Relaxed point defects in RuRh7Nb8Ge8 (F-43m)

Each is one defect in a periodic cell, named by the atoms that it adds and removes. Nearby atoms may have rearranged, and its site needn't be the most stable one. Unless it was free, the lattice is the bulk crystal's, which may come from another functional.

One Nb vacancy (Ge32Nb31Rh28Ru4), relaxed in r2SCAN:
95
Lattice="0 11.8852 0 -11.8852 0 0 0 0 11.8852" pbc="T T T"
Ru -5.967 5.918 0.006
Ru -11.759 0.127 0.127
Rh -9.006 2.88 0.081
Ge -7.381 1.483 1.483
Nb -4.458 1.485 1.485
Ge -1.54 1.487 1.487
Nb -7.447 4.438 1.509
Nb -1.462 4.429 1.457
Ge -10.402 4.505 1.483
Ge -4.465 4.46 1.472
Nb -10.4 7.427 1.485
Ge -7.425 7.42 1.472
Nb -4.462 7.423 1.478
Ge -1.486 7.429 1.485
Ge -10.398 10.345 1.487
Nb -7.456 10.423 1.457
Ge -4.456 10.399 1.485
Nb -1.444 10.441 1.496
Rh -9.006 0.081 2.88
Rh -11.804 2.88 2.88
Rh -5.934 2.979 2.979
Rh -2.948 5.91 2.962
Rh -8.907 5.951 2.979
Rh -5.976 8.938 2.962
Rh -0.003 8.916 2.974
Rh -2.969 11.882 2.974
Nb -7.447 1.509 4.438
Nb -1.462 1.457 4.429
Nb -10.377 4.438 4.438
Ge -1.426 4.417 4.417
Ge -4.457 7.428 4.441
Nb -10.428 10.423 4.429
Ge -7.468 10.46 4.417
Ge -10.402 1.483 4.505
Ge -4.465 1.472 4.46
Ge -7.411 4.474 4.474
Nb -4.441 4.451 4.451
Ge -10.413 7.42 4.46
Nb -7.435 7.444 4.451
Nb -1.48 7.407 4.459
Nb -4.478 10.406 4.459
Ge -1.507 10.378 4.469
Ru -5.967 0.006 5.918
Rh -2.948 2.962 5.91
Ru -11.879 5.918 5.918
Rh -5.938 5.947 5.947
Rh -8.923 8.938 5.91
Rh -0.011 11.874 5.944
Rh -8.907 2.979 5.951
Rh -2.976 8.909 5.956
Nb -10.4 1.485 7.427
Ge -7.425 1.472 7.42
Nb -4.462 1.478 7.423
Ge -1.486 1.485 7.429
Ge -4.457 4.441 7.428
Ge -10.413 4.46 7.42
Nb -7.435 4.451 7.444
Nb -1.48 4.459 7.407
Nb -10.407 7.423 7.423
Ge -7.445 7.428 7.428
Nb -4.455 7.43 7.43
Ge -1.461 7.418 7.418
Ge -10.4 10.399 7.429
Nb -7.427 10.406 7.407
Ge -4.467 10.425 7.418
Nb -1.487 10.398 7.445
Rh -5.976 2.962 8.938
Rh -0.003 2.974 8.916
Rh -8.923 5.91 8.938
Rh -2.976 5.956 8.909
Rh -5.929 8.909 8.909
Rh -0.002 8.943 8.943
Rh -8.912 11.882 8.916
Rh -2.942 11.883 8.943
Ge -10.398 1.487 10.345
Nb -7.456 1.457 10.423
Ge -4.456 1.485 10.399
Nb -1.444 1.496 10.441
Nb -10.428 4.429 10.423
Nb -4.478 4.459 10.406
Ge -1.507 4.469 10.378
Ge -10.4 7.429 10.399
Nb -7.427 7.407 10.406
Ge -4.467 7.418 10.425
Nb -1.487 7.445 10.398
Nb -10.389 10.441 10.441
Ge -7.416 10.378 10.378
Nb -4.441 10.398 10.398
Ge -7.468 4.417 10.46
Ge -1.413 10.473 10.473
Rh -2.969 2.974 11.882
Rh -0.011 5.944 11.874
Rh -8.912 8.916 11.882
Rh -2.942 8.943 11.883
Rh -5.941 11.874 11.874

One Ru vacancy (Ge32Nb32Rh28Ru3), relaxed in r2SCAN:
95
Lattice="0 11.8852 0 -11.8852 0 0 0 0 11.8852" pbc="T T T"
Rh -5.943 0 0
Rh -8.95 2.935 0.004
Ru -5.943 5.943 0
Rh 0 5.943 0
Rh -2.935 8.95 0.004
Nb -10.532 1.353 1.353
Nb -1.353 10.532 1.353
Ge -7.449 1.484 1.484
Nb -4.453 1.478 1.478
Ge -1.458 1.458 1.458
Ge -10.401 4.436 1.484
Nb -7.431 4.454 1.473
Ge -4.456 4.456 1.464
Nb -1.478 4.453 1.478
Nb -10.407 7.432 1.478
Ge -7.43 7.43 1.464
Nb -4.454 7.431 1.473
Ge -1.484 7.449 1.484
Ge -10.427 10.427 1.458
Nb -7.432 10.407 1.478
Ge -4.436 10.401 1.484
Rh -8.95 0.004 2.935
Rh -11.881 2.935 2.935
Rh -0.004 8.95 2.935
Rh -2.935 11.881 2.935
Rh -5.933 2.962 2.962
Rh -2.962 5.933 2.962
Rh -8.923 5.952 2.962
Rh -5.952 8.923 2.962
Ge -10.401 1.484 4.436
Nb -4.449 4.449 4.449
Nb -7.437 7.437 4.449
Ge -1.484 10.401 4.436
Nb -7.431 1.473 4.454
Ge -4.456 1.464 4.456
Nb -1.478 1.478 4.453
Nb -10.412 4.454 4.454
Ge -7.431 4.455 4.455
Ge -1.464 4.456 4.456
Ge -10.421 7.43 4.456
Ge -4.455 7.431 4.455
Nb -1.473 7.431 4.454
Nb -10.407 10.407 4.453
Ge -7.43 10.421 4.456
Nb -4.454 10.412 4.454
Ru -5.943 0 5.943
Rh 0 0 5.943
Rh -2.962 2.962 5.933
Rh -5.943 5.943 5.943
Ru 0 5.943 5.943
Rh -8.923 8.923 5.933
Rh -8.923 2.962 5.952
Rh -2.962 8.923 5.952
Nb -10.407 1.478 7.432
Ge -7.43 1.464 7.43
Nb -4.454 1.473 7.431
Ge -1.484 1.484 7.449
Nb -7.437 4.449 7.437
Ge -10.421 4.456 7.43
Ge -4.455 4.455 7.431
Nb -1.473 4.454 7.431
Nb -10.412 7.431 7.431
Ge -7.431 7.431 7.431
Nb -4.449 7.437 7.437
Ge -1.464 7.43 7.43
Ge -10.401 10.401 7.449
Nb -7.431 10.412 7.431
Ge -4.456 10.421 7.43
Nb -1.478 10.407 7.432
Rh -2.935 0.004 8.95
Rh -0.004 2.935 8.95
Rh -5.952 2.962 8.923
Rh -8.923 5.933 8.923
Rh -2.962 5.952 8.923
Rh -11.881 8.95 8.95
Rh -5.933 8.923 8.923
Rh -8.95 11.881 8.95
Ge -10.427 1.458 10.427
Nb -7.432 1.478 10.407
Ge -4.436 1.484 10.401
Ge -1.484 4.436 10.401
Nb -10.407 4.453 10.407
Ge -7.43 4.456 10.421
Nb -4.454 4.454 10.412
Ge -10.401 7.449 10.401
Nb -7.431 7.431 10.412
Ge -4.456 7.43 10.421
Nb -1.478 7.432 10.407
Ge -7.449 10.401 10.401
Nb -4.453 10.407 10.407
Ge -1.458 10.427 10.427
Nb -1.353 1.353 10.532
Nb -10.532 10.532 10.532
Rh -2.935 2.935 11.881
Rh -8.95 8.95 11.881

One Rh vacancy (Ge32Nb32Rh27Ru4), relaxed in r2SCAN:
95
Lattice="0 11.8852 0 -11.8852 0 0 0 0 11.8852" pbc="T T T"
Ru -11.873 0.039 0.039
Rh -5.944 0.009 0.009
Rh -8.944 2.966 0.022
Rh -2.942 2.981 0.039
Ru -5.942 5.935 0.008
Rh -0.008 5.917 0.025
Rh -8.923 8.916 0.016
Rh -2.962 8.915 0.001
Ge -7.452 1.489 1.489
Nb -4.455 1.499 1.499
Ge -1.461 1.505 1.505
Ge -10.429 4.436 1.506
Nb -7.425 4.454 1.489
Ge -4.448 4.466 1.477
Nb -10.407 7.429 1.496
Ge -7.427 7.41 1.484
Nb -4.453 7.415 1.49
Ge -1.483 7.407 1.487
Ge -10.412 10.429 1.48
Nb -7.441 10.407 1.499
Ge -4.449 10.409 1.497
Nb -1.472 10.411 1.49
Nb -10.539 1.614 1.614
Nb -1.35 4.316 1.627
Rh -8.944 0.022 2.966
Rh -2.942 0.039 2.981
Rh -5.936 2.971 2.971
Rh -8.944 5.92 2.977
Rh -2.942 5.904 2.962
Rh -11.878 8.914 2.971
Rh -5.951 8.914 2.971
Nb -1.35 1.627 4.316
Nb -10.539 4.328 4.328
Ge -10.429 1.506 4.436
Nb -4.455 4.444 4.444
Ge -1.461 4.438 4.438
Nb -7.441 7.42 4.444
Ge -4.449 7.419 4.446
Nb -10.407 10.399 4.446
Nb -7.425 1.489 4.454
Ge -4.448 1.477 4.466
Ge -7.452 4.454 4.454
Ge -10.412 7.399 4.462
Nb -1.472 7.417 4.452
Ge -7.427 10.417 4.458
Nb -4.453 10.413 4.453
Ge -1.483 10.421 4.456
Ru -5.942 0.008 5.935
Rh -0.008 0.025 5.917
Rh -8.944 2.977 5.92
Rh -2.942 2.962 5.904
Ru -11.873 5.904 5.904
Rh -5.944 5.934 5.934
Rh -8.923 8.912 5.926
Rh -2.962 8.913 5.942
Nb -10.407 1.496 7.429
Ge -7.427 1.484 7.41
Nb -4.453 1.49 7.415
Ge -1.483 1.487 7.407
Nb -7.441 4.444 7.42
Ge -4.449 4.446 7.419
Ge -10.412 4.462 7.399
Nb -1.472 4.452 7.417
Nb -10.413 7.412 7.412
Ge -7.429 7.426 7.426
Nb -4.449 7.425 7.425
Ge -1.463 7.406 7.406
Ge -10.409 10.407 7.421
Nb -7.428 10.41 7.418
Ge -4.464 10.412 7.416
Nb -1.481 10.405 7.423
Rh -8.923 0.016 8.916
Rh -2.962 0.001 8.915
Rh -11.878 2.971 8.914
Rh -5.951 2.971 8.914
Rh -8.923 5.926 8.912
Rh -2.962 5.942 8.913
Rh -5.935 8.914 8.914
Rh -0.007 8.914 8.914
Ge -10.412 1.48 10.429
Nb -7.441 1.499 10.407
Ge -4.449 1.497 10.409
Nb -1.472 1.49 10.411
Nb -10.407 4.446 10.399
Ge -7.427 4.458 10.417
Nb -4.453 4.453 10.413
Ge -1.483 4.456 10.421
Ge -10.409 7.421 10.407
Nb -7.428 7.418 10.41
Ge -4.464 7.416 10.412
Nb -1.481 7.423 10.405
Nb -10.413 10.416 10.416
Ge -7.429 10.402 10.402
Nb -4.449 10.402 10.402
Ge -1.463 10.422 10.422

One Ge vacancy (Ge31Nb32Rh28Ru4), relaxed in r2SCAN:
95
Lattice="0 11.8852 0 -11.8852 0 0 0 0 11.8852" pbc="T T T"
Rh -5.95 0.013 0.013
Rh -2.986 2.977 0.022
Rh -11.872 5.936 0.013
Rh -8.908 8.899 0.022
Nb -7.415 4.47 1.433
Nb -10.413 1.472 1.472
Ge -7.46 1.497 1.497
Nb -4.501 1.532 1.532
Ge -1.489 1.473 1.473
Ge -10.388 4.425 1.497
Ge -4.473 4.5 1.484
Nb -1.487 4.452 1.485
Nb -10.353 7.385 1.532
Ge -7.385 7.412 1.484
Nb -4.453 7.432 1.471
Ge -1.473 7.431 1.482
Ge -10.413 10.396 1.473
Nb -7.433 10.398 1.485
Ge -4.454 10.412 1.482
Nb -1.48 10.405 1.485
Rh -2.986 0.022 2.977
Rh -5.965 3.007 3.007
Rh -0.015 2.972 2.972
Rh -8.878 5.92 3.007
Rh -2.964 5.934 2.971
Rh -11.863 8.899 2.977
Rh -5.951 8.921 2.971
Rh -8.913 11.87 2.972
Ge -10.388 1.497 4.425
Ge -4.468 7.417 4.423
Nb -7.415 1.433 4.47
Ge -4.473 1.484 4.5
Nb -1.487 1.485 4.452
Nb -10.452 4.47 4.47
Nb -4.406 4.455 4.455
Ge -1.478 4.464 4.464
Ge -10.401 7.412 4.5
Nb -1.482 7.425 4.46
Nb -7.43 7.479 4.455
Nb -10.4 10.398 4.452
Ge -7.421 10.407 4.464
Nb -4.46 10.403 4.46
Ge -1.487 10.398 4.456
Rh -11.872 0.013 5.936
Rh -8.878 3.007 5.92
Rh -2.964 2.971 5.934
Rh -5.987 5.898 5.898
Ru -0.007 5.938 5.938
Rh -8.915 8.921 5.934
Rh -2.988 8.897 5.943
Ru -5.947 11.878 5.938
Nb -10.353 1.532 7.385
Ge -7.385 1.484 7.412
Nb -4.453 1.471 7.432
Ge -1.473 1.482 7.431
Ge -4.468 4.423 7.417
Ge -10.401 4.5 7.412
Nb -1.482 4.46 7.425
Nb -10.414 7.432 7.432
Ge -7.463 7.417 7.417
Nb -4.501 7.384 7.384
Ge -1.49 7.421 7.421
Ge -10.403 10.412 7.431
Nb -7.425 10.403 7.425
Ge -4.464 10.395 7.421
Nb -1.489 10.396 7.425
Nb -7.43 4.455 7.479
Rh -8.908 0.022 8.899
Rh -11.863 2.977 8.899
Rh -5.951 2.971 8.921
Rh -8.915 5.934 8.921
Rh -2.988 5.943 8.897
Rh -5.942 8.897 8.897
Rh -0.011 8.915 8.915
Rh -2.97 11.874 8.915
Ge -10.413 1.473 10.396
Nb -7.433 1.485 10.398
Ge -4.454 1.482 10.412
Nb -1.48 1.485 10.405
Nb -10.4 4.452 10.398
Ge -7.421 4.464 10.407
Nb -4.46 4.46 10.403
Ge -1.487 4.456 10.398
Ge -10.403 7.431 10.412
Nb -7.425 7.425 10.403
Ge -4.464 7.421 10.395
Nb -1.489 7.425 10.396
Nb -10.4 10.405 10.405
Ge -7.429 10.398 10.398
Nb -4.46 10.396 10.396
Ge -1.477 10.408 10.408
Rh -8.913 2.972 11.87
Ru -5.947 5.938 11.878
Rh -2.97 8.915 11.874
Ru -0.001 11.884 11.884
